Relaxed structures: Fm-3m PbF2(110) on P4/nmm BiOI(001)

2 cells of PbF2(110) on 3 of BiOI(001), with [1-10] along [100]; the film is strained by +1.7% and −4.2% in the plane and +1.5% along its normal. The learned potential PET-MAD placed the film on the substrate, for up to three pairs of terminations. DFT then relaxed up to 6 Å on each side of the interface, with the rest of the substrate held and the rest of the film rigid, and the same atoms of each slab alone.

The interface (12 Bi, 36 F, 12 I, 12 O and 18 Pb atoms), relaxed in r2SCAN+rVV10:
90
Lattice="3.9947 0 0 0 11.9842 0 0 0 50.4" pbc="T T F"
I 1.996 0.003 7.49
I 1.996 3.998 7.49
I 1.996 7.993 7.49
Bi 3.992 1.995 9.348
Bi 3.992 5.989 9.348
Bi 3.992 9.984 9.348
O 0 0 10.565
O 1.997 1.996 10.565
O 0 3.994 10.565
O 1.997 5.991 10.565
O 0 7.989 10.565
O 1.997 9.985 10.565
Bi 1.997 0 11.785
Bi 1.997 3.995 11.785
Bi 1.997 7.99 11.785
I 0 1.997 13.628
I 0 5.992 13.628
I 0 9.987 13.628
I 1.997 0 16.73
I 1.997 3.995 16.73
I 1.997 7.99 16.73
Bi 0 1.997 18.573
Bi 0 5.992 18.573
Bi 0 9.987 18.573
O 0 0.002 19.792
O 1.998 1.998 19.788
O 0 3.992 19.793
O 1.997 5.997 19.786
O 3.994 7.989 19.795
O 1.997 9.983 19.787
Bi 1.997 0.011 21.004
Bi 1.997 3.987 21.005
Bi 1.997 7.989 20.993
I 3.993 9.991 22.849
I 0.001 1.996 22.877
I 3.993 5.989 22.852
F 3.954 0.329 26.181
F 3.961 3.428 26.188
Pb 1.963 4.881 26.157
F 3.961 6.333 26.246
F 3.952 9.403 26.24
Pb 1.956 10.858 26.157
Pb 3.957 1.877 28.05
F 1.96 0.276 28.08
F 1.959 3.481 28.079
F 1.961 6.259 28.103
Pb 3.959 7.87 28.091
F 1.962 9.478 28.101
F 3.957 0.418 30.279
F 3.96 3.337 30.283
Pb 1.964 4.867 30.302
F 3.964 6.389 30.303
F 3.962 9.347 30.303
Pb 1.962 10.872 30.301
F 1.966 0.34 32.381
Pb 3.961 1.878 32.381
F 1.96 3.413 32.381
F 1.966 6.332 32.381
Pb 3.961 7.87 32.381
F 1.96 9.405 32.381
F 3.958 0.417 34.496
F 3.963 3.336 34.496
Pb 1.964 4.874 34.496
F 3.958 6.409 34.496
F 3.963 9.328 34.496
Pb 1.964 10.866 34.496
F 1.966 0.34 36.611
Pb 3.961 1.878 36.611
F 1.96 3.413 36.611
F 1.966 6.332 36.611
Pb 3.961 7.87 36.611
F 1.96 9.405 36.611
F 3.957 0.403 38.716
F 3.965 3.345 38.72
Pb 1.96 4.874 38.7
F 3.957 6.395 38.716
F 3.965 9.338 38.72
Pb 1.96 10.866 38.7
F 1.963 0.273 40.926
F 1.955 3.481 40.928
F 1.963 6.265 40.926
F 1.955 9.473 40.928
Pb 3.956 1.876 40.958
Pb 3.956 7.868 40.958
F 3.956 0.325 42.83
F 3.959 3.418 42.831
F 3.956 6.317 42.83
F 3.959 9.41 42.831
Pb 1.953 4.869 42.874
Pb 1.953 10.861 42.874

The strained slab of Fm-3m PbF2(110) alone (36 F and 18 Pb atoms), relaxed in r2SCAN+rVV10:
54
Lattice="3.9947 0 0 0 11.9842 0 0 0 30.24" pbc="T T F"
F 3.951 0.326 6.815
F 3.953 3.417 6.817
Pb 1.957 4.871 6.774
F 3.959 6.322 6.819
F 3.957 9.417 6.818
Pb 1.955 10.862 6.771
F 1.954 0.263 8.698
Pb 3.952 1.875 8.675
F 1.956 3.487 8.698
F 1.957 6.258 8.697
Pb 3.955 7.867 8.675
F 1.956 9.476 8.695
F 3.953 0.407 10.902
F 3.954 3.346 10.906
Pb 1.959 4.868 10.922
F 3.959 6.388 10.909
F 3.955 9.333 10.902
Pb 1.956 10.862 10.921
F 1.959 0.335 13.007
Pb 3.954 1.873 13.007
F 1.954 3.408 13.007
F 1.959 6.327 13.007
Pb 3.954 7.865 13.007
F 1.954 9.4 13.007
F 3.951 0.412 15.122
F 3.957 3.331 15.122
Pb 1.957 4.869 15.122
F 3.951 6.404 15.122
F 3.957 9.323 15.122
Pb 1.957 10.861 15.122
F 1.959 0.335 17.236
Pb 3.954 1.873 17.237
F 1.954 3.408 17.237
F 1.959 6.327 17.236
Pb 3.954 7.865 17.237
F 1.954 9.4 17.237
F 3.95 0.398 19.342
F 3.959 3.34 19.346
Pb 1.954 4.869 19.326
F 3.95 6.39 19.342
F 3.959 9.332 19.346
Pb 1.954 10.861 19.326
F 1.957 0.268 21.552
Pb 3.949 1.871 21.584
F 1.948 3.476 21.554
F 1.957 6.26 21.552
Pb 3.949 7.863 21.584
F 1.948 9.468 21.554
F 3.949 0.32 23.455
F 3.952 3.413 23.457
Pb 1.946 4.864 23.5
F 3.949 6.312 23.455
F 3.952 9.405 23.457
Pb 1.946 10.856 23.5
